Relaxed surfaces of Ba2TlNbO6 (Fm-3m)

Miller indices refer to the conventional cell with roughly a = 8.5 Å. A slab's termination, or an adsorbate's site, needn't be the most stable one. Unless it was free, the lattice is the bulk crystal's, which may come from another functional.

A (331) slab (12 Ba, 6 Nb, 36 O and 6 Tl atoms), relaxed in r2SCAN with the first 24 atoms held:
60
Lattice="5.9627 0 0 2.9814 12.9954 0 0 0 27.4073" pbc="T T F"
Ba 5.963 2.736 11.683
O 2.981 2.857 11.655
O 4.56 9.254 11.769
O 7.365 9.254 11.769
Tl 2.981 0.684 12.167
O 1.579 5.11 12.565
O 4.384 5.11 12.565
O 5.963 11.506 12.679
Ba 2.981 11.627 12.651
Nb 5.963 9.576 13.134
Ba 2.981 7.524 13.618
O 5.963 7.645 13.589
O 1.403 1.046 13.704
O 4.56 1.046 13.704
Tl 5.963 5.472 14.102
O 4.56 9.897 14.499
O 7.365 9.897 14.499
O 5.963 3.299 14.614
Ba 2.981 3.42 14.585
Nb 5.963 1.368 15.069
O 2.981 12.433 15.524
O 1.579 5.834 15.638
O 4.384 5.834 15.638
Ba 5.963 12.311 15.552
Tl 5.952 4.225 8.011
O 4.718 12.775 8.368
O 5.605 1.638 8.552
O 4.702 8.036 8.756
O 6 8.552 8.837
Ba 3.058 2.093 8.94
Nb 3.161 12.993 9.309
O 2.694 11.102 9.546
Ba 5.986 10.919 9.795
O 1.549 4.299 9.869
O 4.415 4.405 9.878
Tl 3.037 8.85 10.109
O 4.278 0.265 10.466
O 2.855 6.738 10.828
Ba 5.95 6.732 10.776
O 1.076 0.403 10.917
Nb 2.967 4.815 11.089
Tl 3.003 10.266 16
O 4.522 1.496 16.385
Ba 5.935 8.004 16.402
O 2.915 8.275 16.639
O 1.442 1.596 16.681
Nb 2.918 6.097 17.097
O 2.873 4.227 17.438
O 4.946 10.5 17.436
Ba 5.865 4.43 17.694
Tl 3.076 2.097 18.02
O 1.564 6.629 18.306
O 4.378 6.605 18.253
Ba 5.921 0.259 18.476
O 7.737 10.751 18.512
Nb 5.919 11 18.942
O 4.764 2.377 19.139
O 5.601 12.83 19.062
Ba 3.125 8.498 19.365
O 5.275 9.953 20.262

A (210) slab (12 Ba, 6 Nb, 36 O and 6 Tl atoms), relaxed in r2SCAN with the first 24 atoms held:
60
Lattice="8.4325 0 0 -4.2163 9.4279 0 0 0 27.2249" pbc="T T F"
Ba -2.108 4.714 11.727
Ba 2.108 4.714 11.727
O 0 9.316 11.671
O 0 0.111 11.783
O 0 6.655 12.558
Nb 0 1.886 12.67
O 1.984 1.886 12.67
Tl 4.216 1.886 12.67
O 6.449 1.886 12.67
O 4.216 6.544 12.781
O 0 3.66 13.557
Ba -2.108 8.485 13.612
Ba 2.108 8.485 13.612
O 4.216 3.883 13.668
O 0 0.999 14.444
O -2.233 5.657 14.555
Tl 0 5.657 14.555
O 2.233 5.657 14.555
Nb 4.216 5.657 14.555
O 4.216 0.887 14.667
O 4.216 7.431 15.442
Ba 2.108 2.828 15.498
Ba 6.324 2.828 15.498
O 0 7.654 15.554
O 5.213 4.317 7.522
Ba -2.209 6.783 8.116
O -0.158 1.888 8.175
O 2.326 3.551 8.82
Tl -0.058 3.748 8.826
Nb 4.154 3.864 8.926
O 4.469 8.42 8.913
O -0.251 8.467 9.045
Ba 6.468 0.489 9.379
O -0.403 5.58 9.65
Ba 1.879 0.912 9.764
O 4.806 2.505 10.027
O 4.343 5.318 10.057
O 1.888 7.378 10.741
Nb -0.048 7.645 10.738
Tl 4.162 7.511 10.794
O -1.98 7.383 10.904
O 0.092 2.873 10.995
O 4.125 4.67 16.23
O 6.197 0.159 16.321
Tl 0.055 0.032 16.431
O 2.328 0.164 16.484
Nb 0.048 9.325 16.487
O -0.127 2.224 17.168
O -0.589 5.037 17.198
Ba 2.338 6.631 17.461
O 4.62 1.962 17.575
Ba -2.252 7.053 17.846
O 0.251 8.503 18.179
Nb 0.062 3.679 18.299
O 3.963 8.55 18.312
Tl 4.275 3.794 18.399
O 1.89 3.992 18.404
O 4.375 5.654 19.05
Ba 6.425 0.76 19.109
O -0.997 3.225 19.703

A (331) slab (12 Ba, 6 Nb, 36 O and 6 Tl atoms), relaxed in r2SCAN with the first 24 atoms held:
60
Lattice="5.9627 0 0 2.9814 12.9954 0 0 0 27.3216" pbc="T T F"
Ba 5.963 4.104 11.683
O 2.981 4.225 11.655
O 4.56 10.622 11.769
O 7.365 10.622 11.769
Tl 2.981 2.052 12.167
O 1.579 6.477 12.565
O 4.384 6.477 12.565
Ba 0 0 12.651
O 5.963 12.874 12.679
Nb 5.963 10.944 13.134
Ba 2.981 8.892 13.618
O 5.963 9.013 13.589
O 1.403 2.414 13.704
O 4.56 2.414 13.704
Tl 5.963 6.84 14.102
O 4.56 11.265 14.499
O 7.365 11.265 14.499
O 5.963 4.667 14.614
Ba 2.981 4.788 14.585
Nb 5.963 2.736 15.069
O 5.963 0.805 15.524
Ba 2.981 0.684 15.552
O 4.384 7.202 15.638
O 7.541 7.202 15.638
O 1.524 1.107 8.136
O 4.438 1.107 8.136
Tl 5.963 5.519 8.061
O 5.309 9.795 8.685
O 6.616 9.795 8.685
Ba 2.981 3.193 8.814
O 5.963 3.308 8.984
Nb 5.963 1.385 9.123
Ba 5.963 12.441 9.647
O 2.981 12.255 9.781
O 1.54 5.854 9.883
O 4.423 5.854 9.883
Tl 2.981 10.244 10.224
O 1.343 1.634 10.781
O 4.62 1.634 10.781
O 2.981 8.233 10.799
Ba 5.963 8.065 10.854
Nb 2.981 6.108 11.083
Tl 2.981 11.608 15.992
Ba 5.963 9.348 16.504
O 1.372 2.952 16.551
O 4.591 2.952 16.551
O 2.981 9.612 16.748
Nb 2.981 7.381 17.108
O 2.981 5.507 17.328
Ba 5.963 5.694 17.362
O 4.474 12.344 17.75
O 7.452 12.344 17.75
Ba 5.963 1.46 18.248
Tl 2.981 3.426 18.269
O 4.388 7.842 18.296
O 7.538 7.842 18.296
Nb 5.963 12.183 18.907
Ba 2.981 9.707 19.347
O 5.963 10.518 19.657
O 2.981 0.58 20.029

A (311) slab (8 Ba, 4 Nb, 24 O and 4 Tl atoms), relaxed in r2SCAN with the first 15 atoms held:
40
Lattice="5.9627 0 0 -2.9814 9.888 0 0 0 25.97" pbc="T T F"
Tl 2.981 2.697 11.116
O 2.981 9.042 11.639
O 1.403 4.125 11.789
O 4.56 4.125 11.789
Ba 0 8.989 11.751
Nb 0 5.393 12.387
Ba 0 1.798 13.023
O -1.403 6.662 12.985
O 1.403 6.662 12.985
O 2.981 1.745 13.135
Tl 2.981 8.09 13.658
O 0 4.548 14.181
Ba 2.981 4.495 14.294
O -1.403 9.518 14.331
O 1.403 9.518 14.331
O -1.115 5.758 8.059
O -0.154 1.1 8.197
Ba 3.014 1.076 8.191
Tl 0.087 7.253 8.53
O 2.87 3.483 9.115
O 1.635 8.452 9.096
Ba -0.03 3.608 9.26
O -1.416 8.851 9.256
Nb 0.02 0.048 9.763
Ba 3.133 6.229 10.281
O 4.317 1.009 10.465
O 1.162 1.366 10.568
O 0.027 6.278 10.667
Nb 2.986 0.895 15.037
Ba 0.006 7.303 15.373
O 1.494 2.14 15.624
O 4.442 2.151 15.636
O 3.002 7.279 15.806
Tl 0.002 3.644 16.187
O -0.013 9.74 16.606
Ba -2.961 9.857 16.749
O -1.424 5.165 16.987
O 1.459 5.16 16.963
Nb 2.994 6.171 17.325
O 2.982 7.433 18.573

A (100) slab (6 Ba, 3 Nb, 18 O and 3 Tl atoms), relaxed in r2SCAN with the first 10 atoms held:
30
Lattice="5.9627 0 0 0 5.9627 0 0 0 26.4653" pbc="T T F"
O 2.981 2.981 12.116
Ba 2.981 0 12.241
Ba 0 2.981 12.241
O 0 0 12.365
Nb 0 0 14.349
O 1.403 1.403 14.349
O 4.56 1.403 14.349
Tl 2.981 2.981 14.349
O 1.403 4.56 14.349
O 4.56 4.56 14.349
O 0 0 7.906
O 2.981 2.981 8.144
Ba 2.981 0 8.241
Ba 0 2.981 8.241
Tl 0 0 10.082
O 1.584 1.584 10.13
O 4.379 1.584 10.13
Nb 2.981 2.981 10.101
O 1.584 4.379 10.13
O 4.379 4.379 10.13
O 0 0 16.348
Ba 2.981 0 16.545
Ba 0 2.981 16.545
O 2.981 2.981 16.573
Nb 2.981 2.981 18.429
O 1.595 1.595 18.54
O 4.368 1.595 18.54
O 1.595 4.368 18.54
O 4.368 4.368 18.54
Tl 0 0 18.619
